Relaxed structures: KInS2

In KInS2, every K atom was replaced by Li, Rb or Cs. Each began in the structure of KInS2, and the atoms and the lattice relaxed within its symmetry.

KInS2 (I4/mcm), relaxed in AM05 (VASP):
{"group": "I4/mcm", "cell": {"a": 7.838, "c": 6.709}, "sites": [["In", "4b", 0, 0.5, 0.25], ["K", "4a", 0, 0, 0.25], ["S", "8h", 0.1664, 0.3336, 0.5]]}

KInS2 (I4/mcm), relaxed in optB88-vdW (SIESTA):
{"group": "I4/mcm", "cell": {"a": 7.786, "c": 6.8}, "sites": [["In", "4b", 0, 0.5, 0.25], ["K", "4a", 0, 0, 0.25], ["S", "8h", 0.1724, 0.3276, 0.5]]}

LiInS2 (I4/mcm), unstable to distortion according to a learned potential, relaxed in PBEsol (Quantum ESPRESSO):
{"group": "I4/mcm", "cell": {"a": 7.03, "c": 6.446}, "sites": [["In", "4b", 0, 0.5, 0.25], ["Li", "4a", 0, 0, 0.25], ["S", "8h", 0.1898, 0.3102, 0.5]]}

LiInS2 (I4/mcm), unstable to distortion according to a learned potential, relaxed in AM05 (VASP):
{"group": "I4/mcm", "cell": {"a": 7.098, "c": 6.47}, "sites": [["In", "4b", 0, 0.5, 0.25], ["Li", "4a", 0, 0, 0.25], ["S", "8h", 0.1875, 0.3125, 0.5]]}

LiInS2 (I4/mcm), unstable to distortion according to a learned potential, relaxed in optB88-vdW (SIESTA):
{"group": "I4/mcm", "cell": {"a": 7.205, "c": 6.593}, "sites": [["In", "4b", 0, 0.5, 0.25], ["Li", "4a", 0, 0, 0.25], ["S", "8h", 0.1892, 0.3108, 0.5]]}

RbInS2 (I4/mcm), relaxed in AM05 (VASP):
{"group": "I4/mcm", "cell": {"a": 8.097, "c": 6.787}, "sites": [["In", "4b", 0, 0.5, 0.25], ["Rb", "4a", 0, 0, 0.25], ["S", "8h", 0.1599, 0.3401, 0.5]]}

RbInS2 (I4/mcm), relaxed in optB88-vdW (SIESTA):
{"group": "I4/mcm", "cell": {"a": 8.044, "c": 6.886}, "sites": [["In", "4b", 0, 0.5, 0.25], ["Rb", "4a", 0, 0, 0.25], ["S", "8h", 0.1658, 0.3342, 0.5]]}

CsInS2 (I4/mcm), relaxed in PBEsol (Quantum ESPRESSO):
{"group": "I4/mcm", "cell": {"a": 8.229, "c": 6.875}, "sites": [["Cs", "4a", 0, 0, 0.25], ["In", "4b", 0, 0.5, 0.25], ["S", "8h", 0.156, 0.344, 0.5]]}

CsInS2 (I4/mcm), relaxed in AM05 (VASP):
{"group": "I4/mcm", "cell": {"a": 8.412, "c": 6.926}, "sites": [["Cs", "4a", 0, 0, 0.25], ["In", "4b", 0, 0.5, 0.25], ["S", "8h", 0.152, 0.348, 0.5]]}

CsInS2 (I4/mcm), relaxed in optB88-vdW (SIESTA):
{"group": "I4/mcm", "cell": {"a": 8.343, "c": 7.032}, "sites": [["Cs", "4a", 0, 0, 0.25], ["In", "4b", 0, 0.5, 0.25], ["S", "8h", 0.1581, 0.3419, 0.5]]}

RbInS2 (I4/mcm), held on the lattice of KInS2, relaxed in r2SCAN (VASP):
{"group": "I4/mcm", "cell": {"a": 7.809, "c": 6.717}, "sites": [["In", "4b", 0, 0.5, 0.25], ["Rb", "4a", 0, 0, 0.25], ["S", "8h", 0.1663, 0.3337, 0.5]]}

RbInS2 (I4/mcm), held on the lattice of KInS2, relaxed in PBEsol (Quantum ESPRESSO):
{"group": "I4/mcm", "cell": {"a": 7.696, "c": 6.667}, "sites": [["In", "4b", 0, 0.5, 0.25], ["Rb", "4a", 0, 0, 0.25], ["S", "8h", 0.1689, 0.3311, 0.5]]}

RbInS2 (I4/mcm), held on the lattice of KInS2, relaxed in AM05 (VASP):
{"group": "I4/mcm", "cell": {"a": 7.838, "c": 6.709}, "sites": [["In", "4b", 0, 0.5, 0.25], ["Rb", "4a", 0, 0, 0.25], ["S", "8h", 0.1653, 0.3347, 0.5]]}

RbInS2 (I4/mcm), held on the lattice of KInS2, relaxed in optB88-vdW (SIESTA):
{"group": "I4/mcm", "cell": {"a": 7.787, "c": 6.8}, "sites": [["In", "4b", 0, 0.5, 0.25], ["Rb", "4a", 0, 0, 0.25], ["S", "8h", 0.1709, 0.3291, 0.5]]}
